Relaxed point defects in Bi2S3O12 (C2/c)

Each is one defect in a periodic cell, named by the atoms that it adds and removes. Nearby atoms may have rearranged, and its site needn't be the most stable one. Unless it was free, the lattice is the bulk crystal's, which may come from another functional.

One O vacancy (Bi12O71S18), relaxed in r2SCAN:
101
Lattice="-1.6658 -6.8071 8.1865 -7.0466 -3.4035 -8.1811 1.6658 -13.6141 -8.1865" pbc="T T T"
O -4.575 -16.68 -14.35
S -5.787 -17.565 -14.337
O -5.642 -18.402 -13.115
O -4.023 -13.073 -10.959
O -1.779 -14.098 -10.891
S -3.296 -14.386 -10.77
O -5.398 -17.392 -10.3
S -6.619 -16.536 -10.26
O -5.445 -10.682 -10.284
O -2.793 -17.43 -9.64
O -2.782 -10.629 -9.609
O -3.344 -14.654 -9.237
O -6.527 -22.588 -9.017
O -6.509 -15.715 -9.043
O -6.499 -8.95 -9.044
O -0.848 -11.931 -8.888
Bi -0.947 -14.364 -8.697
Bi -4.501 -16.311 -7.787
Bi -4.518 -9.531 -7.761
O -4.528 -18.787 -7.506
O -4.534 -11.968 -7.495
O -2.049 -16.068 -7.137
O -2 -9.236 -7.126
O -4.873 -21.073 -6.838
O -4.848 -14.259 -6.84
O -2.604 -13.279 -6.772
O -4.881 -7.455 -6.84
S -4.078 -19.846 -6.618
S -4.072 -13.027 -6.609
S -4.107 -6.224 -6.606
O -6.272 -16.655 -6.218
O -6.255 -9.863 -6.215
O 0.041 -13.311 -6.066
S -2.168 -16.45 -5.689
S -2.137 -9.634 -5.688
O -1.413 -17.696 -5.47
O -3.636 -16.665 -5.511
O -1.387 -10.884 -5.472
O -3.611 -9.855 -5.528
O -4.205 -19.463 -5.173
O -4.201 -12.646 -5.166
O -4.266 -5.835 -5.16
O -7.335 -18.376 -4.964
O -7.33 -11.56 -4.949
O -1.669 -15.4 -4.81
O -1.658 -8.596 -4.784
Bi -1.682 -12.963 -4.533
Bi -1.664 -6.154 -4.532
Bi -5.382 -17.841 -3.658
Bi -5.363 -10.983 -3.672
Bi -5.366 -4.271 -3.72
O -5.406 -15.34 -3.374
O -5.419 -8.513 -3.429
O 0.324 -12.324 -3.311
O 0.307 -5.587 -3.306
O -2.855 -18.08 -3.032
O -2.842 -11.267 -3.031
O -2.86 -4.489 -3.039
O -5.704 -6.222 -2.764
O -3.443 -14.056 -2.691
O -5.67 -13.036 -2.737
O -3.474 -7.243 -2.686
S -4.914 -14.284 -2.509
S -4.937 -7.481 -2.528
O -7.096 -10.635 -2.122
S 0.41 -6.385 -2.066
O -0.8 -13.988 -2.045
O -0.835 -7.21 -2.011
S -2.983 -17.684 -1.593
S -2.985 -10.87 -1.596
S -2.994 -4.08 -1.602
O -2.205 -16.45 -1.373
O -4.454 -10.609 -1.447
O -2.209 -9.636 -1.366
O -2.212 -2.853 -1.378
O -5.03 -14.644 -1.057
O -5.105 -7.842 -1.092
O -2.54 -11.922 -0.691
O -2.547 -5.134 -0.699
Bi -2.516 -14.37 -0.459
Bi -2.529 -7.567 -0.423
Bi -6.225 -9.526 0.429
O -6.214 -11.971 0.688
O -0.533 -14.942 0.777
O -0.549 -8.135 0.791
O -0.508 -1.343 0.812
O -3.689 -9.26 1.052
O -4.308 -13.287 1.449
O -4.282 -6.505 1.413
S -0.415 -14.135 2.008
S -0.421 -7.324 2.022
O -1.661 -13.304 2.068
O -1.645 -6.476 2.085
S -3.81 -9.634 2.498
O -3.068 -10.889 2.717
O -5.284 -9.835 2.687
O -3.301 -8.592 3.377
Bi -3.377 -6.151 3.679
O -1.384 -5.531 4.906
O -2.489 -7.225 6.141
S -1.267 -6.371 6.114
